Computed properties of PrAgO (P4/nmm)

PrAgO was derived from LaAuO (P4/nmm; itself a constructed crystal) by replacing Au by Ag, then replacing La by Lu, then replacing Lu by Pr.

The geometry is from PBEsol (our DFT code, 420 eV cutoff) under symmetry constraints. Single-point runs followed with PBEsol+U (VASP; U = 4.5 eV on Ce f, U = 6 eV on Pr f, U = 6 eV on Gd f). Values from the hybrid HSE06 (our DFT code) follow a separate relaxation.

Computing times, on virtual CPUs of a shared AMD EPYC server
Method | k-points | One run
PBEsol (our DFT code) | 10×10×5 | 1.7 min on 1 CPU
PBEsol+U (VASP) | 10×10×5 | not given
r2SCAN (our DFT code) | 10×10×5 | 96 s on 1 CPU
HSE06 (our DFT code) | 8×8×4 | 2.5 min on 8 CPUs
One run is the wall time to compute the 6-atom cell from scratch, at fixed geometry with those k-points, plus any analysis of its bands, orbitals and charges, which differs between methods.

PBEsol: Without U the 4f levels lie too near the Fermi level. HSE06: An open 4f shell can settle in one of several states, which need not be the lowest. PBEsol+U: An open 4f shell can settle in one of several states. HSE06 tends to make a metal's bands too wide and its moments too large, so a GGA is often nearer to measurement. The density of states is a broadened average over interpolated bands, and can be 20% or more from the value at the Fermi level itself. Bulk PrAgO was computed with parallel spins. At its relaxed geometry under PBEsol, the lower of two antiparallel starts ends within 15 meV per magnetic atom, so the true order is left open.

The crystal is tetragonal (P4/nmm). Its primitive cell in extended XYZ format, in Å:
6
Lattice="3.9039 0 0 0 3.9039 0 0 0 7.4659" pbc="T T T"
O 0 0 0
O 1.952 1.952 0
Pr 1.952 0 1.172
Pr 0 1.952 6.294
Ag 1.952 0 4.237
Ag 0 1.952 3.229

At 0 K, the machine-learned potential MACE-MPA-0 finds it unstable, with imaginary vibration in a supercell of 24 atoms (down to 26i cm⁻¹).

Formation energy (eV/atom): PBEsol gives −1.917
Spin moment per atom (μB): PBEsol gives 0.66, HSE06 gives 0.66, PBEsol+U gives 0.67
Volume per atom (Å³): PBEsol gives 18.96, HSE06 gives 20.62
Density of states at E_F (states/eV per atom): PBEsol gives 2.44, HSE06 gives 0.09, PBEsol+U gives 0.17

It has no band gap in PBEsol, and the states at the Fermi level are mainly Pr f. It has none in HSE06 either.